Relaxed point defects in BaPd (Pm-3m)

Each is one defect in a periodic cell, named by the atoms that it adds and removes. Nearby atoms may have rearranged, and its site needn't be the most stable one. Unless it was free, the lattice is the bulk crystal's, which may come from another functional.

One interstitial H atom (Ba4HPd4), relaxed in r2SCAN with the lattice free:
9
Lattice="-3.8042 -3.9334 -3.9334 -3.8041 -3.9334 3.9335 -3.804 3.9335 3.9335" pbc="T T T"
Pd -5.246 -2.085 -1.951
Pd -2.388 -2.085 -1.951
Ba -3.808 -0.047 0.087
Pd -5.721 -2.085 1.982
H -4.509 1.848 1.982
Ba -3.808 -0.047 3.877
Ba -3.808 3.744 3.877
Ba -7.612 -0.19 4.02
Pd -5.721 1.848 5.916
